Relaxed structures: BaCaAl4Se4Te4

In BaCaAl4Se4Te4, every Ca atom was replaced by Sr or Pb. Each began in the structure of BaCaAl4Se4Te4, and the atoms and the lattice relaxed within its symmetry.

BaCaAl4Se4Te4 (C222), relaxed in N12 (VASP):
{"group": "C222", "cell": {"a": 6.404, "b": 11.427, "c": 11.404}, "sites": [["Al", "8l", 0.0174, 0.2548, 0.2618], ["Ba", "2a", 0, 0, 0], ["Ca", "2d", 0, 0, 0.5], ["Se", "4k", 0.25, 0.25, 0.0977], ["Se", "4k", 0.25, 0.25, 0.4236], ["Te", "8l", 0.2435, 0.0775, 0.7362]]}

BaCaAl4Se4Te4 (C222), relaxed in SCAN (VASP):
{"group": "C222", "cell": {"a": 6.506, "b": 11.587, "c": 11.457}, "sites": [["Al", "8l", 0.0173, 0.2558, 0.261], ["Ba", "2a", 0, 0, 0], ["Ca", "2d", 0, 0, 0.5], ["Se", "4k", 0.25, 0.25, 0.0975], ["Se", "4k", 0.25, 0.25, 0.4218], ["Te", "8l", 0.2426, 0.0794, 0.7365]]}

BaCaAl4Se4Te4 (C222), relaxed in vdW-DF-C09 (SIESTA):
{"group": "C222", "cell": {"a": 6.532, "b": 11.344, "c": 11.231}, "sites": [["Al", "8l", 0.0154, 0.2555, 0.2595], ["Ba", "2a", 0, 0, 0], ["Ca", "2d", 0, 0, 0.5], ["Se", "4k", 0.25, 0.25, 0.0894], ["Se", "4k", 0.25, 0.25, 0.4268], ["Te", "8l", 0.2449, 0.073, 0.7371]]}

BaSrAl4Se4Te4 (C222), relaxed in r2SCAN (VASP):
{"group": "C222", "cell": {"a": 6.517, "b": 11.763, "c": 11.671}, "sites": [["Al", "8l", 0.0168, 0.2548, 0.2561], ["Ba", "2a", 0, 0, 0], ["Se", "4k", 0.25, 0.25, 0.0963], ["Se", "4k", 0.25, 0.25, 0.4148], ["Sr", "2d", 0, 0, 0.5], ["Te", "8l", 0.2449, 0.0819, 0.7431]]}

BaSrAl4Se4Te4 (C222), relaxed in PBEsol (GPAW):
{"group": "C222", "cell": {"a": 6.473, "b": 11.421, "c": 11.535}, "sites": [["Al", "8l", 0.0163, 0.2548, 0.2568], ["Ba", "2a", 0, 0, 0], ["Se", "4k", 0.25, 0.25, 0.0933], ["Se", "4k", 0.25, 0.25, 0.4194], ["Sr", "2d", 0, 0, 0.5], ["Te", "8l", 0.2456, 0.0758, 0.7429]]}

BaPbAl4Se4Te4 (C222), relaxed in PBEsol (GPAW):
{"group": "C222", "cell": {"a": 6.472, "b": 11.391, "c": 11.392}, "sites": [["Al", "8l", 0.0164, 0.255, 0.2597], ["Ba", "2a", 0, 0, 0], ["Pb", "2d", 0, 0, 0.5], ["Se", "4k", 0.25, 0.25, 0.0936], ["Se", "4k", 0.25, 0.25, 0.4237], ["Te", "8l", 0.2449, 0.0749, 0.7391]]}

BaPbAl4Se4Te4 (C222), relaxed in N12 (VASP):
{"group": "C222", "cell": {"a": 6.402, "b": 11.544, "c": 11.495}, "sites": [["Al", "8l", 0.0175, 0.2541, 0.2595], ["Ba", "2a", 0, 0, 0], ["Pb", "2d", 0, 0, 0.5], ["Se", "4k", 0.25, 0.25, 0.0966], ["Se", "4k", 0.25, 0.25, 0.4202], ["Te", "8l", 0.2446, 0.0789, 0.7396]]}

BaPbAl4Se4Te4 (C222), relaxed in SCAN (VASP):
{"group": "C222", "cell": {"a": 6.507, "b": 11.683, "c": 11.504}, "sites": [["Al", "8l", 0.0175, 0.2552, 0.2594], ["Ba", "2a", 0, 0, 0], ["Pb", "2d", 0, 0, 0.5], ["Se", "4k", 0.25, 0.25, 0.0965], ["Se", "4k", 0.25, 0.25, 0.4196], ["Te", "8l", 0.2436, 0.0806, 0.7389]]}

BaPbAl4Se4Te4 (C222), relaxed in HSE06 (VASP):
{"group": "C222", "cell": {"a": 6.505, "b": 11.658, "c": 11.557}, "sites": [["Al", "8l", 0.0167, 0.2557, 0.2598], ["Ba", "2a", 0, 0, 0], ["Pb", "2d", 0, 0, 0.5], ["Se", "4k", 0.25, 0.25, 0.0982], ["Se", "4k", 0.25, 0.25, 0.419], ["Te", "8l", 0.2424, 0.0803, 0.7393]]}

BaPbAl4Se4Te4 (C222), relaxed in vdW-DF-C09 (SIESTA):
{"group": "C222", "cell": {"a": 6.531, "b": 11.464, "c": 11.324}, "sites": [["Al", "8l", 0.0155, 0.2548, 0.2567], ["Ba", "2a", 0, 0, 0], ["Pb", "2d", 0, 0, 0.5], ["Se", "4k", 0.25, 0.25, 0.0879], ["Se", "4k", 0.25, 0.25, 0.423], ["Te", "8l", 0.2468, 0.0746, 0.7411]]}

BaPbAl4Se4Te4 (C222), held on the lattice of BaCaAl4Se4Te4, relaxed in r2SCAN (VASP):
{"group": "C222", "cell": {"a": 6.514, "b": 11.657, "c": 11.465}, "sites": [["Al", "8l", 0.0171, 0.2549, 0.2586], ["Ba", "2a", 0, 0, 0], ["Pb", "2d", 0, 0, 0.5], ["Se", "4k", 0.25, 0.25, 0.0954], ["Se", "4k", 0.25, 0.25, 0.4192], ["Te", "8l", 0.2447, 0.0803, 0.7397]]}

BaPbAl4Se4Te4 (C222), held on the lattice of BaCaAl4Se4Te4, relaxed in PBEsol (GPAW):
{"group": "C222", "cell": {"a": 6.47, "b": 11.321, "c": 11.326}, "sites": [["Al", "8l", 0.0165, 0.2548, 0.2594], ["Ba", "2a", 0, 0, 0], ["Pb", "2d", 0, 0, 0.5], ["Se", "4k", 0.25, 0.25, 0.0923], ["Se", "4k", 0.25, 0.25, 0.4243], ["Te", "8l", 0.2457, 0.0741, 0.7393]]}

BaPbAl4Se4Te4 (C222), held on the lattice of BaCaAl4Se4Te4, relaxed in HSE06 (VASP):
{"group": "C222", "cell": {"a": 6.503, "b": 11.574, "c": 11.484}, "sites": [["Al", "8l", 0.0168, 0.2555, 0.2594], ["Ba", "2a", 0, 0, 0], ["Pb", "2d", 0, 0, 0.5], ["Se", "4k", 0.25, 0.25, 0.0968], ["Se", "4k", 0.25, 0.25, 0.4197], ["Te", "8l", 0.2432, 0.0794, 0.7395]]}
